Relaxed point defects in GaAl7Sb8 (P3m1)

Each is one defect in a periodic cell, named by the atoms that it adds and removes. Nearby atoms may have rearranged, and its site needn't be the most stable one. Unless it was free, the lattice is the bulk crystal's, which may come from another functional.

One interstitial H atom (Al21Ga3HSb24, charge +1), relaxed in r2SCAN:
49
Lattice="8.7029 0 -7.1705 -4.3514 7.5369 -7.1705 4.3514 7.5369 7.1705" pbc="T T T"
Sb 4.375 7.546 -11.677
Al 4.377 10.044 -10.761
Al 2.216 6.296 -10.745
Sb 2.166 6.277 -8.062
Sb 6.488 6.257 -8.077
Sb 4.359 9.994 -8.074
Al 6.498 3.743 -7.184
Al -0.023 7.522 -7.174
Ga 4.335 7.495 -7.15
Al 8.645 7.534 -7.185
Al 6.508 11.284 -7.157
Al 2.164 3.764 -7.148
Al 2.164 11.175 -7.141
Sb 6.55 3.746 -4.513
Sb 2.195 3.784 -4.48
Sb 4.376 7.547 -4.473
Sb 0.014 7.557 -4.497
Sb 8.751 7.567 -4.518
Sb 2.187 11.31 -4.483
Sb 6.544 11.324 -4.483
Al 6.587 6.273 -3.708
Al 4.37 2.536 -3.58
Al 0.016 2.555 -3.573
Al -2.158 6.301 -3.589
Al 2.192 6.302 -3.607
Al 0.013 10.06 -3.58
Al 4.374 10.063 -3.602
Al 8.721 10.068 -3.595
Sb 6.845 6.086 -1.027
Sb -0.018 2.504 -0.899
Sb 4.316 2.499 -0.906
Sb 2.093 6.239 -0.924
Sb 10.9 6.266 -0.895
Sb -0.024 10.043 -0.907
Sb 8.67 10.046 -0.919
Sb 4.307 10.122 -0.918
Sb 2.146 13.83 -0.928
H 5.373 6.945 -0.523
Al 2.152 3.739 0.033
Ga 13.05 7.537 -0.002
Al 8.794 7.579 0.044
Al 2.111 11.339 0.007
Ga 3.935 7.756 0.151
Sb 2.192 3.784 2.699
Sb 4.355 7.564 2.734
Sb 8.738 7.558 2.703
Sb 2.189 11.329 2.682
Al 2.185 6.287 3.602
Al 6.565 6.288 3.557

One interstitial H atom (Al21Ga3HSb24, charge -1), loosely relaxed in r2SCAN:
49
Lattice="8.7029 0 -7.1705 -4.3514 7.5369 -7.1705 4.3514 7.5369 7.1705" pbc="T T T"
Sb 4.355 7.544 -11.676
Al 2.198 6.315 -10.66
Al 4.405 10.046 -10.731
Sb 6.456 6.309 -8.05
Sb 1.916 6.365 -7.986
Sb 4.368 9.983 -8.043
Al 6.549 3.783 -7.204
Ga 4.195 7.451 -7.156
Al 2.262 11.354 -7.168
Al 6.526 11.253 -7.138
Al -0.472 7.897 -6.993
H -1.83 8.976 -6.477
Sb 2.219 3.802 -4.52
Sb 6.616 3.804 -4.528
Sb 4.356 7.542 -4.475
Sb 8.735 7.571 -4.497
Sb 2.212 11.328 -4.486
Sb 6.557 11.344 -4.455
Sb 0.054 7.566 -4.397
Al 4.422 2.552 -3.694
Al 0.056 2.522 -3.617
Al -2.156 6.332 -3.56
Al 6.561 6.311 -3.593
Al 4.385 10.059 -3.574
Al 8.748 10.08 -3.582
Al 2.217 6.274 -3.479
Al 0.052 10.073 -3.507
Sb 4.53 2.608 -1.052
Sb -0.042 2.421 -0.94
Sb 10.781 6.224 -0.906
Sb 6.486 6.321 -0.909
Sb 4.334 9.99 -0.893
Sb 8.696 10.083 -0.9
Sb 2.081 13.807 -0.924
Sb 2.111 6.016 -0.806
Sb 0.03 10.032 -0.84
Ga 4.213 7.444 -0.034
Al 0.017 7.482 -0.017
Ga 12.936 7.459 -0.026
Al 8.652 7.565 -0.005
Al 2.197 11.307 0.019
Al 6.491 11.35 -0.037
Al 2.261 3.153 0.174
Sb 4.367 7.552 2.647
Sb 8.738 7.551 2.667
Sb 2.224 11.35 2.699
Sb 2.232 3.783 2.757
Al 2.2 6.314 3.588
Al 6.548 6.313 3.569

One interstitial H atom (Al21Ga3HSb24, atomic moments summing to 0.5 μB), loosely relaxed in r2SCAN:
49
Lattice="8.7029 0 -7.1705 -4.3514 7.5369 -7.1705 4.3514 7.5369 7.1705" pbc="T T T"
Sb 4.372 7.558 -11.675
Al 2.205 6.308 -10.744
Al 4.367 10.058 -10.745
Sb 6.473 6.241 -8.069
Sb 2.166 6.282 -8.056
Sb 4.361 9.956 -8.06
Al 6.49 3.723 -7.193
Ga -4.326 7.547 -7.173
Al -0.022 7.536 -7.173
Al 8.631 7.539 -7.201
Al 2.188 11.182 -7.157
Al 6.488 11.3 -7.162
Ga 4.341 7.477 -7.13
Sb 6.539 3.745 -4.523
Sb 2.188 3.787 -4.486
Sb 4.376 7.542 -4.453
Sb 0.007 7.56 -4.49
Sb 8.741 7.57 -4.536
Sb 2.188 11.32 -4.492
Sb 6.529 11.331 -4.479
Al 6.601 6.263 -3.682
Al 0.013 2.546 -3.571
Al 4.363 2.535 -3.579
Al -2.171 6.306 -3.577
Al 2.185 6.3 -3.583
Al 10.88 6.31 -3.554
Al 0.011 10.074 -3.584
Al 4.359 10.067 -3.574
Al 8.71 10.066 -3.599
Sb 7.002 5.988 -1.094
Sb -0.008 2.509 -0.896
Sb 4.312 2.519 -0.901
Sb 2.079 6.267 -0.909
Sb 10.928 6.291 -0.877
Sb 8.655 10.033 -0.921
Sb -0.04 10.061 -0.909
Sb 4.275 10.114 -0.9
Sb 2.164 13.841 -0.933
H 5.37 6.924 -0.477
Al 2.145 3.774 0.032
Al 8.788 7.557 0.032
Al 2.11 11.348 0.006
Al 6.488 11.295 0.007
Ga 4.075 7.673 0.076
Sb 2.182 3.801 2.704
Sb 4.324 7.58 2.707
Sb 8.719 7.558 2.697
Sb 2.182 11.335 2.688
Al 6.523 6.311 3.546
